Relaxed structures from a DFT study of O at the coincidence interface of Mo(110) with Ta-terminated WC-type TaN(0001)

They can include metastable forms and reference structures, such as a clean host or a free molecule. Learned potentials proposed many of the starting structures, and made any amorphous part.

A periodic cell (Mo90N42OTa56), relaxed in r2SCAN with the first 43 atoms held:
189
Lattice="0 7.7175 0 -13.6428 0 0 -0.8689 -1.413 24.5561" pbc="T T T"
Mo -1.758 2.197 0.004
N -2.921 0.584 20.647
N -0.978 2.755 20.648
N -3.889 3.339 20.65
N -1.952 5.534 20.647
N -7.773 -1.166 20.66
N -10.701 -0.664 20.681
N -13.643 -0.034 20.654
N -5.828 1.098 20.654
N -8.746 1.564 20.668
N -11.68 2.104 20.679
N -6.8 3.826 20.656
N -9.723 4.302 20.677
N -12.662 4.89 20.669
N -4.857 6.083 20.653
Ta -3.247 -0.994 22.13
Ta -6.16 -0.54 22.134
Ta -9.056 -0.163 22.14
Ta -11.999 0.39 22.127
Ta -1.297 1.133 22.113
Ta -4.219 1.757 22.135
Ta -7.124 2.152 22.134
Ta -10.029 2.562 22.143
Ta -12.984 3.204 22.12
Ta -2.275 3.939 22.121
Ta -5.192 4.478 22.135
Ta -8.088 4.849 22.136
Ta -11.01 5.319 22.138
Ta -13.963 6.031 22.116
Mo -5.319 0.777 24.472
Mo -13.533 0.854 24.507
Mo -8.064 0.914 24.455
Mo -10.793 0.975 24.521
Mo -3.522 3.332 24.538
Mo -14.448 3.413 24.513
Mo -6.231 3.389 24.458
Mo -11.696 3.512 24.545
Mo -8.98 3.528 24.464
Mo -4.416 5.9 24.501
Mo -12.614 6.034 24.532
Mo -7.147 6.01 24.453
Mo -1.721 5.962 24.546
Mo -9.89 6.125 24.488
Mo -8.097 1.004 2.145
Mo -5.384 0.974 2.138
Mo -6.288 3.558 2.132
Mo -7.193 6.141 2.135
Mo -13.561 0.976 2.215
Mo -10.832 1.006 2.181
Mo -2.657 0.958 2.179
Mo -3.57 3.532 2.166
Mo -0.826 3.538 2.202
Mo -11.745 3.571 2.198
Mo -9.005 3.58 2.157
Mo -12.655 6.133 2.215
Mo -4.478 6.112 2.151
Mo -1.741 6.103 2.188
Mo -9.916 6.154 2.168
Mo -12.647 2.262 4.406
Mo -9.913 2.271 4.399
Mo -7.198 2.269 4.382
Mo -4.479 2.255 4.385
Mo -1.75 2.257 4.402
Mo -13.563 4.834 4.406
Mo -10.82 4.84 4.402
Mo -8.101 4.844 4.387
Mo -5.387 4.832 4.382
Mo -2.66 4.827 4.398
Mo -11.731 7.408 4.404
Mo -9.006 7.417 4.392
Mo -6.293 7.41 4.383
Mo -3.571 7.397 4.389
Mo -0.837 7.406 4.407
Mo -13.554 0.966 6.623
Mo -10.817 0.977 6.632
Mo -8.1 0.971 6.642
Mo -5.388 0.959 6.633
Mo -2.66 0.964 6.621
Mo -11.729 3.547 6.627
Mo -9.006 3.548 6.641
Mo -6.289 3.536 6.643
Mo -3.571 3.532 6.622
Mo -0.828 3.541 6.621
Mo -12.641 6.118 6.626
Mo -9.914 6.124 6.638
Mo -7.195 6.111 6.643
Mo -4.479 6.103 6.628
Mo -1.745 6.111 6.617
Mo -3.566 -0.364 8.843
Mo -0.829 -0.328 8.818
Mo -1.734 2.233 8.821
Mo -12.636 2.259 8.823
Mo -13.558 4.829 8.82
Mo -2.647 4.797 8.836
Mo -11.727 -0.303 8.85
Mo -9.004 -0.307 8.887
Mo -6.291 -0.345 8.88
Mo -7.195 2.245 8.889
Mo -4.465 2.211 8.859
Mo -9.903 2.27 8.871
Mo -10.812 4.844 8.86
Mo -8.097 4.829 8.889
Mo -5.378 4.793 8.87
Mo -2.647 0.844 11.047
Mo -3.592 3.441 11.039
Mo -0.747 3.537 11.02
Mo -11.717 3.625 11.041
Mo -12.624 6.159 11.039
Mo -5.383 0.842 11.094
Mo -13.522 0.964 11.055
Mo -8.099 0.982 11.125
Mo -10.819 1.078 11.084
Mo -6.266 3.459 11.12
Mo -9.005 3.605 11.123
Mo -4.443 5.979 11.088
Mo -1.735 6.042 11.059
Mo -7.175 6.077 11.123
Mo -9.917 6.209 11.109
O -2.64 2.297 12.619
Ta -2.287 4.138 13.443
Ta -10.997 5.322 13.448
Ta -6.198 -0.534 13.465
Ta -9.069 -0.135 13.46
Ta -11.965 0.384 13.466
Ta -1.184 1.052 13.471
Ta -4.385 1.742 13.452
Ta -7.164 2.192 13.461
Ta -10.035 2.585 13.452
Ta -12.984 3.185 13.465
Ta -5.211 4.507 13.458
Ta -8.099 4.883 13.461
Ta -13.924 6.029 13.479
Ta -3.282 6.782 13.463
N -10.694 -0.659 14.923
N -13.627 -0.03 14.949
N -8.76 1.58 14.939
N -11.675 2.109 14.911
N -0.975 2.758 14.922
N -3.91 3.368 14.936
N -6.817 3.845 14.942
N -9.727 4.317 14.926
N -12.651 4.89 14.921
N -4.874 6.106 14.943
N -7.785 6.567 14.944
N -2.93 0.593 14.958
N -5.855 1.11 14.951
N -1.948 5.559 14.96
Ta -1.296 1.095 16.349
Ta -4.222 1.669 16.349
Ta -12.986 3.261 16.346
Ta -2.271 3.862 16.34
Ta -6.172 -0.561 16.361
Ta -9.088 -0.061 16.358
Ta -12.006 0.489 16.355
Ta -7.146 2.177 16.36
Ta -10.063 2.687 16.353
Ta -5.196 4.416 16.352
Ta -8.116 4.915 16.358
Ta -11.036 5.441 16.352
Ta -13.956 6.037 16.358
Ta -3.248 6.634 16.357
N -10.71 -0.619 17.801
N -13.634 -0.031 17.796
N -2.918 0.561 17.792
N -5.839 1.09 17.799
N -8.762 1.597 17.803
N -11.685 2.146 17.797
N -0.969 2.742 17.787
N -3.89 3.313 17.789
N -6.812 3.83 17.8
N -9.736 4.344 17.801
N -12.66 4.912 17.796
N -1.942 5.51 17.792
N -4.865 6.063 17.798
N -7.787 6.57 17.803
Ta -3.243 -1.096 19.236
Ta -6.163 -0.57 19.242
Ta -9.086 -0.069 19.247
Ta -12.01 0.486 19.243
Ta -1.293 1.09 19.232
Ta -4.217 1.659 19.236
Ta -7.137 2.169 19.243
Ta -10.061 2.68 19.247
Ta -12.985 3.258 19.238
Ta -2.269 3.859 19.23
Ta -5.189 4.406 19.238
Ta -8.111 4.907 19.244
Ta -11.036 5.437 19.246
Ta -13.961 6.033 19.237

A periodic cell (Mo90N42OTa56), relaxed in r2SCAN with the first 43 atoms held:
189
Lattice="0 7.7175 0 -13.6428 0 0 -0.8689 -1.413 24.5561" pbc="T T T"
Mo -1.758 2.197 0.004
N -2.921 0.584 20.647
N -0.978 2.755 20.648
N -3.889 3.339 20.65
N -1.952 5.534 20.647
N -7.773 -1.166 20.66
N -10.701 -0.664 20.681
N -13.643 -0.034 20.654
N -5.828 1.098 20.654
N -8.746 1.564 20.668
N -11.68 2.104 20.679
N -6.8 3.826 20.656
N -9.723 4.302 20.677
N -12.662 4.89 20.669
N -4.857 6.083 20.653
Ta -3.247 -0.994 22.13
Ta -6.16 -0.54 22.134
Ta -9.056 -0.163 22.14
Ta -11.999 0.39 22.127
Ta -1.297 1.133 22.113
Ta -4.219 1.757 22.135
Ta -7.124 2.152 22.134
Ta -10.029 2.562 22.143
Ta -12.984 3.204 22.12
Ta -2.275 3.939 22.121
Ta -5.192 4.478 22.135
Ta -8.088 4.849 22.136
Ta -11.01 5.319 22.138
Ta -13.963 6.031 22.116
Mo -5.319 0.777 24.472
Mo -13.533 0.854 24.507
Mo -8.064 0.914 24.455
Mo -10.793 0.975 24.521
Mo -3.522 3.332 24.538
Mo -14.448 3.413 24.513
Mo -6.231 3.389 24.458
Mo -11.696 3.512 24.545
Mo -8.98 3.528 24.464
Mo -4.416 5.9 24.501
Mo -12.614 6.034 24.532
Mo -7.147 6.01 24.453
Mo -1.721 5.962 24.546
Mo -9.89 6.125 24.488
Mo -8.095 0.992 2.144
Mo -5.379 0.963 2.138
Mo -6.284 3.546 2.133
Mo -7.188 6.13 2.136
Mo -2.655 0.945 2.178
Mo -13.558 0.963 2.215
Mo -10.828 0.993 2.18
Mo -3.567 3.522 2.167
Mo -0.824 3.524 2.202
Mo -11.743 3.559 2.199
Mo -9.001 3.568 2.156
Mo -12.652 6.12 2.214
Mo -9.913 6.141 2.168
Mo -4.476 6.1 2.152
Mo -1.738 6.092 2.188
Mo -12.64 2.238 4.403
Mo -9.906 2.247 4.397
Mo -7.189 2.245 4.383
Mo -4.473 2.231 4.386
Mo -1.744 2.234 4.404
Mo -13.558 4.811 4.405
Mo -10.813 4.815 4.4
Mo -8.092 4.82 4.386
Mo -5.38 4.81 4.385
Mo -2.656 4.801 4.396
Mo -11.725 7.385 4.403
Mo -8.999 7.394 4.394
Mo -6.287 7.387 4.382
Mo -3.563 7.373 4.391
Mo -0.832 7.382 4.406
Mo -13.546 0.934 6.62
Mo -10.811 0.943 6.63
Mo -8.089 0.938 6.642
Mo -5.373 0.924 6.643
Mo -2.652 0.923 6.624
Mo -11.719 3.513 6.626
Mo -8.994 3.515 6.638
Mo -6.278 3.498 6.645
Mo -3.561 3.492 6.627
Mo -0.821 3.502 6.615
Mo -12.63 6.077 6.62
Mo -9.898 6.088 6.633
Mo -7.183 6.078 6.643
Mo -4.471 6.066 6.63
Mo -1.739 6.072 6.621
Mo -11.709 -0.351 8.832
Mo -0.811 -0.385 8.812
Mo -12.635 2.22 8.828
Mo -1.722 2.173 8.831
Mo -2.643 4.726 8.833
Mo -13.548 4.776 8.812
Mo -6.274 -0.382 8.886
Mo -3.541 -0.415 8.856
Mo -8.984 -0.347 8.878
Mo -9.889 2.227 8.868
Mo -7.177 2.204 8.891
Mo -4.453 2.162 8.872
Mo -5.372 4.744 8.874
Mo -10.797 4.8 8.853
Mo -8.085 4.789 8.892
Mo -2.65 0.789 11.048
Mo -13.468 0.928 11.02
Mo -11.7 3.568 11.033
Mo -1.718 5.916 11.032
Mo -12.586 6.09 11.029
Mo -5.337 0.803 11.115
Mo -10.797 1.024 11.059
Mo -8.076 0.954 11.128
Mo -3.524 3.337 11.071
Mo -6.249 3.42 11.121
Mo -0.805 3.423 11.076
Mo -8.992 3.569 11.122
Mo -4.464 5.91 11.078
Mo -7.173 6.045 11.127
Mo -9.899 6.172 11.102
O -1.692 -0.433 12.633
Ta -10.033 2.589 13.447
Ta -6.208 -0.512 13.461
Ta -9.075 -0.133 13.453
Ta -12.018 0.413 13.459
Ta -1.328 1.39 13.457
Ta -4.249 1.792 13.458
Ta -7.142 2.177 13.462
Ta -12.955 3.253 13.48
Ta -2.322 4.035 13.469
Ta -5.241 4.472 13.465
Ta -8.112 4.872 13.462
Ta -10.999 5.349 13.458
Ta -13.875 6.001 13.457
Ta -3.436 6.733 13.453
N -10.709 -0.638 14.91
N -13.652 0.003 14.916
N -2.949 0.631 14.938
N -5.854 1.121 14.943
N -8.762 1.586 14.931
N -11.683 2.133 14.918
N -3.911 3.374 14.946
N -6.822 3.842 14.947
N -9.729 4.322 14.926
N -12.662 4.928 14.938
N -7.796 6.571 14.942
N -0.979 2.811 14.967
N -1.966 5.566 14.958
N -4.894 6.099 14.953
Ta -12.019 0.507 16.345
Ta -1.304 1.112 16.343
Ta -13.971 6.06 16.345
Ta -3.256 6.645 16.348
Ta -6.181 -0.555 16.361
Ta -9.097 -0.052 16.354
Ta -4.23 1.678 16.353
Ta -7.15 2.182 16.358
Ta -10.069 2.696 16.352
Ta -12.987 3.283 16.358
Ta -2.28 3.888 16.358
Ta -5.206 4.422 16.361
Ta -8.122 4.922 16.358
Ta -11.04 5.457 16.353
N -10.716 -0.608 17.797
N -13.643 -0.019 17.788
N -2.922 0.566 17.789
N -5.844 1.094 17.799
N -8.767 1.602 17.801
N -11.69 2.155 17.797
N -0.972 2.754 17.794
N -3.897 3.322 17.798
N -6.818 3.834 17.802
N -9.741 4.351 17.801
N -12.665 4.928 17.797
N -1.948 5.527 17.792
N -4.871 6.07 17.799
N -7.793 6.576 17.802
Ta -3.246 -1.091 19.234
Ta -6.166 -0.567 19.242
Ta -9.089 -0.065 19.245
Ta -12.013 0.492 19.239
Ta -1.296 1.096 19.23
Ta -4.219 1.662 19.237
Ta -7.14 2.171 19.243
Ta -10.064 2.684 19.247
Ta -12.988 3.265 19.24
Ta -2.271 3.864 19.235
Ta -5.192 4.409 19.241
Ta -8.114 4.91 19.244
Ta -11.039 5.443 19.245
Ta -13.963 6.04 19.234

A slab (Mo90N42OTa56), relaxed in r2SCAN with the first 43 atoms held:
189
Lattice="0 7.7175 0 -13.6428 0 0 0 0 35.09" pbc="T T F"
N -2.921 0.584 13.675
N -5.828 1.098 13.682
N -8.746 1.564 13.696
N -11.68 2.104 13.707
N -0.978 2.755 13.675
N -3.889 3.339 13.678
N -6.8 3.826 13.684
N -9.723 4.302 13.704
N -12.662 4.89 13.697
N -1.952 5.534 13.675
N -4.857 6.083 13.681
N -7.773 6.551 13.688
N -10.701 7.053 13.709
N 0 7.683 13.682
Ta -1.297 1.133 15.141
Ta -12.984 3.204 15.148
Ta -2.275 3.939 15.149
Ta -0.32 6.031 15.143
Ta -11.999 0.39 15.154
Ta -4.219 1.757 15.163
Ta -7.124 2.152 15.162
Ta -10.029 2.562 15.171
Ta -5.192 4.478 15.163
Ta -8.088 4.849 15.164
Ta -11.01 5.319 15.166
Ta -3.247 6.723 15.158
Ta -6.16 7.177 15.162
Ta -9.056 7.554 15.168
Mo -5.319 0.777 17.499
Mo -13.533 0.854 17.535
Mo -8.064 0.914 17.482
Mo -10.793 0.975 17.549
Mo -6.231 3.389 17.485
Mo -0.805 3.413 17.541
Mo -8.98 3.528 17.492
Mo -4.416 5.9 17.528
Mo -7.147 6.01 17.481
Mo -9.89 6.125 17.516
Mo -2.626 0.784 17.587
Mo -3.522 3.332 17.566
Mo -11.696 3.512 17.573
Mo -12.614 6.034 17.56
Mo -1.721 5.962 17.573
O -11.662 2.174 5.329
Ta -12.01 0.514 6.493
Ta -1.315 1.06 6.512
Ta -4.211 1.629 6.5
Ta -7.131 2.173 6.504
Ta -10.065 2.715 6.482
Ta -12.977 3.269 6.485
Ta -2.26 3.828 6.501
Ta -5.186 4.383 6.501
Ta -8.105 4.923 6.508
Ta -11.018 5.504 6.521
Ta -0.31 6.028 6.505
Ta -3.235 6.582 6.502
Ta -6.15 7.138 6.503
Ta -9.049 7.662 6.519
N -2.907 0.526 7.969
N -5.832 1.074 7.971
N -8.754 1.619 7.972
N -11.681 2.163 7.973
N -0.962 2.73 7.967
N -3.887 3.282 7.968
N -6.807 3.826 7.973
N -9.724 4.364 7.973
N -12.664 4.919 7.971
N -1.939 5.484 7.969
N -4.859 6.037 7.971
N -7.784 6.582 7.974
N -10.714 7.115 7.974
N -13.626 7.677 7.97
Ta -12.008 0.501 9.384
Ta -1.285 1.071 9.377
Ta -4.212 1.627 9.377
Ta -7.135 2.168 9.381
Ta -10.055 2.708 9.384
Ta -12.985 3.266 9.38
Ta -2.264 3.83 9.376
Ta -5.187 4.381 9.379
Ta -8.11 4.918 9.384
Ta -11.035 5.459 9.385
Ta -0.314 6.025 9.38
Ta -3.237 6.588 9.377
Ta -6.161 7.134 9.38
Ta -9.087 7.673 9.385
N -2.913 0.534 10.819
N -5.834 1.075 10.823
N -8.758 1.603 10.831
N -11.682 2.152 10.828
N -0.963 2.729 10.821
N -3.888 3.29 10.819
N -6.808 3.823 10.826
N -9.732 4.353 10.833
N -12.658 4.914 10.828
N -1.939 5.492 10.82
N -4.861 6.043 10.821
N -7.784 6.571 10.828
N -10.708 7.109 10.833
N -13.631 7.68 10.824
Ta -12.009 0.487 12.272
Ta -1.292 1.083 12.262
Ta -4.214 1.649 12.265
Ta -7.134 2.166 12.27
Ta -10.059 2.683 12.276
Ta -12.984 3.258 12.269
Ta -2.267 3.85 12.262
Ta -5.187 4.398 12.267
Ta -8.109 4.907 12.272
Ta -11.034 5.44 12.276
Ta -0.317 6.03 12.266
Ta -3.241 6.611 12.264
Ta -6.16 7.142 12.268
Ta -9.084 7.651 12.275
Mo -4.435 2.129 19.747
Mo -9.877 2.176 19.734
Mo -7.156 2.155 19.709
Mo -8.063 4.739 19.711
Mo -5.343 4.708 19.73
Mo -10.79 4.75 19.747
Mo -8.97 7.318 19.721
Mo -6.249 7.289 19.715
Mo -1.695 2.132 19.784
Mo -12.62 2.168 19.781
Mo -13.527 4.729 19.797
Mo -2.607 4.699 19.769
Mo -11.707 7.321 19.761
Mo -3.522 7.27 19.759
Mo -0.788 7.289 19.798
Mo -13.52 0.868 21.991
Mo -10.789 0.876 21.974
Mo -8.068 0.872 21.955
Mo -5.346 0.859 21.962
Mo -2.618 0.862 21.989
Mo -11.696 3.445 21.983
Mo -8.974 3.448 21.959
Mo -6.254 3.436 21.956
Mo -3.527 3.43 21.981
Mo -0.793 3.44 21.993
Mo -12.606 6.014 21.989
Mo -9.882 6.023 21.966
Mo -7.161 6.013 21.953
Mo -4.436 6.002 21.971
Mo -1.708 6.011 21.993
Mo -12.611 2.156 24.213
Mo -9.881 2.156 24.203
Mo -7.157 2.158 24.198
Mo -4.432 2.158 24.204
Mo -1.7 2.156 24.215
Mo -13.521 4.728 24.214
Mo -10.791 4.729 24.209
Mo -8.064 4.73 24.198
Mo -5.342 4.731 24.201
Mo -2.611 4.729 24.213
Mo -11.701 7.301 24.212
Mo -8.972 7.302 24.199
Mo -6.25 7.303 24.199
Mo -3.522 7.302 24.209
Mo -0.789 7.301 24.215
Mo -10.789 0.87 26.447
Mo -8.065 0.871 26.441
Mo -5.341 0.87 26.443
Mo -2.614 0.871 26.449
Mo -11.699 3.443 26.45
Mo -8.972 3.443 26.442
Mo -6.249 3.442 26.441
Mo -3.524 3.443 26.447
Mo -9.88 6.015 26.445
Mo -7.157 6.015 26.44
Mo -4.433 6.015 26.445
Mo -13.522 0.87 26.453
Mo -0.791 3.443 26.452
Mo -12.61 6.015 26.452
Mo -1.702 6.016 26.451
Mo -12.612 2.155 28.574
Mo -9.881 2.154 28.573
Mo -7.156 2.157 28.57
Mo -4.429 2.163 28.573
Mo -1.7 2.161 28.575
Mo -13.523 4.729 28.575
Mo -10.79 4.726 28.573
Mo -8.064 4.728 28.57
Mo -5.338 4.734 28.571
Mo -2.61 4.735 28.575
Mo -11.701 7.299 28.573
Mo -8.972 7.299 28.572
Mo -6.247 7.305 28.57
Mo -3.52 7.308 28.574
Mo -0.79 7.304 28.575

A slab (Mo90N42OTa56), relaxed in r2SCAN with the first 43 atoms held:
189
Lattice="0 7.7175 0 -13.6428 0 0 0 0 35.09" pbc="T T F"
N -2.921 0.584 13.675
N -5.828 1.098 13.682
N -8.746 1.564 13.696
N -11.68 2.104 13.707
N -0.978 2.755 13.675
N -3.889 3.339 13.678
N -6.8 3.826 13.684
N -9.723 4.302 13.704
N -12.662 4.89 13.697
N -1.952 5.534 13.675
N -4.857 6.083 13.681
N -7.773 6.551 13.688
N -10.701 7.053 13.709
N 0 7.683 13.682
Ta -1.297 1.133 15.141
Ta -12.984 3.204 15.148
Ta -2.275 3.939 15.149
Ta -0.32 6.031 15.143
Ta -11.999 0.39 15.154
Ta -4.219 1.757 15.163
Ta -7.124 2.152 15.162
Ta -10.029 2.562 15.171
Ta -5.192 4.478 15.163
Ta -8.088 4.849 15.164
Ta -11.01 5.319 15.166
Ta -3.247 6.723 15.158
Ta -6.16 7.177 15.162
Ta -9.056 7.554 15.168
Mo -5.319 0.777 17.499
Mo -13.533 0.854 17.535
Mo -8.064 0.914 17.482
Mo -10.793 0.975 17.549
Mo -6.231 3.389 17.485
Mo -0.805 3.413 17.541
Mo -8.98 3.528 17.492
Mo -4.416 5.9 17.528
Mo -7.147 6.01 17.481
Mo -9.89 6.125 17.516
Mo -2.626 0.784 17.587
Mo -3.522 3.332 17.566
Mo -11.696 3.512 17.573
Mo -12.614 6.034 17.56
Mo -1.721 5.962 17.573
O -3.655 4.471 5.385
Ta -11.997 0.52 6.508
Ta -1.277 1.073 6.505
Ta -4.216 1.556 6.499
Ta -7.147 2.188 6.508
Ta -10.051 2.722 6.508
Ta -12.936 3.273 6.512
Ta -2.132 3.845 6.466
Ta -5.298 4.436 6.469
Ta -8.144 4.947 6.515
Ta -11.021 5.485 6.507
Ta -0.267 6.045 6.517
Ta -3.237 6.617 6.47
Ta -6.19 7.163 6.525
Ta -9.092 7.696 6.509
N -2.916 0.501 7.946
N -3.89 3.267 7.944
N -5.84 1.069 7.973
N -8.76 1.621 7.982
N -11.674 2.168 7.983
N -0.947 2.708 7.972
N -6.828 3.82 7.979
N -9.735 4.376 7.984
N -12.642 4.925 7.981
N -1.916 5.475 7.954
N -4.878 6.031 7.961
N -7.796 6.586 7.981
N -10.704 7.132 7.984
N -13.623 7.685 7.976
Ta -12.004 0.508 9.389
Ta -1.286 1.065 9.377
Ta -4.213 1.626 9.368
Ta -7.139 2.168 9.386
Ta -10.059 2.711 9.391
Ta -12.978 3.264 9.386
Ta -2.262 3.823 9.363
Ta -5.189 4.375 9.368
Ta -8.115 4.921 9.39
Ta -11.031 5.468 9.391
Ta -0.307 6.026 9.383
Ta -3.238 6.579 9.365
Ta -6.167 7.133 9.387
Ta -9.087 7.676 9.391
N -2.914 0.53 10.811
N -5.833 1.076 10.822
N -8.757 1.604 10.834
N -11.682 2.154 10.835
N -0.965 2.727 10.818
N -3.887 3.289 10.806
N -6.808 3.823 10.826
N -9.733 4.356 10.837
N -12.657 4.916 10.831
N -1.941 5.489 10.811
N -4.859 6.04 10.814
N -7.784 6.572 10.832
N -10.707 7.112 10.837
N -13.632 7.681 10.823
Ta -12.009 0.488 12.275
Ta -1.294 1.083 12.261
Ta -4.214 1.648 12.262
Ta -7.133 2.166 12.272
Ta -10.059 2.684 12.28
Ta -12.985 3.258 12.271
Ta -2.268 3.849 12.258
Ta -5.187 4.397 12.263
Ta -8.108 4.907 12.275
Ta -11.035 5.441 12.279
Ta -0.318 6.03 12.266
Ta -3.241 6.61 12.26
Ta -6.159 7.142 12.269
Ta -9.083 7.652 12.278
Mo -4.437 2.126 19.746
Mo -9.879 2.173 19.735
Mo -7.158 2.153 19.709
Mo -10.792 4.747 19.747
Mo -8.065 4.736 19.712
Mo -5.345 4.705 19.73
Mo -8.971 7.315 19.721
Mo -6.251 7.286 19.715
Mo -1.696 2.129 19.784
Mo -12.621 2.165 19.781
Mo -13.529 4.726 19.797
Mo -2.609 4.696 19.769
Mo -11.709 7.318 19.761
Mo -3.524 7.267 19.759
Mo -0.79 7.286 19.798
Mo -13.524 0.863 21.991
Mo -10.792 0.871 21.975
Mo -8.071 0.867 21.955
Mo -5.349 0.854 21.962
Mo -2.622 0.857 21.989
Mo -11.699 3.44 21.983
Mo -8.977 3.443 21.959
Mo -6.257 3.431 21.956
Mo -3.531 3.425 21.981
Mo -0.797 3.435 21.993
Mo -12.609 6.009 21.989
Mo -9.885 6.018 21.966
Mo -7.164 6.008 21.954
Mo -4.44 5.996 21.971
Mo -1.711 6.006 21.993
Mo -12.616 2.148 24.214
Mo -9.886 2.149 24.203
Mo -1.705 2.149 24.215
Mo -7.161 2.15 24.198
Mo -4.437 2.151 24.204
Mo -13.526 4.721 24.214
Mo -10.796 4.721 24.209
Mo -8.068 4.723 24.198
Mo -5.346 4.723 24.201
Mo -2.616 4.721 24.213
Mo -11.706 7.294 24.212
Mo -8.977 7.295 24.199
Mo -6.255 7.295 24.199
Mo -3.527 7.295 24.209
Mo -0.794 7.293 24.215
Mo -10.795 0.861 26.448
Mo -8.07 0.862 26.441
Mo -5.347 0.861 26.443
Mo -2.619 0.862 26.449
Mo -11.705 3.434 26.45
Mo -8.978 3.434 26.443
Mo -6.255 3.433 26.441
Mo -3.53 3.434 26.447
Mo -9.886 6.006 26.445
Mo -7.163 6.007 26.44
Mo -4.438 6.006 26.445
Mo -13.528 0.861 26.453
Mo -0.796 3.434 26.452
Mo -12.616 6.006 26.452
Mo -1.708 6.007 26.451
Mo -12.618 2.145 28.574
Mo -9.887 2.143 28.573
Mo -7.162 2.147 28.57
Mo -4.436 2.153 28.573
Mo -1.706 2.151 28.575
Mo -13.529 4.719 28.575
Mo -10.797 4.716 28.573
Mo -8.07 4.718 28.57
Mo -5.345 4.724 28.571
Mo -2.616 4.725 28.574
Mo -11.707 7.289 28.573
Mo -8.978 7.289 28.572
Mo -6.254 7.295 28.57
Mo -3.526 7.298 28.574
Mo -0.796 7.294 28.575
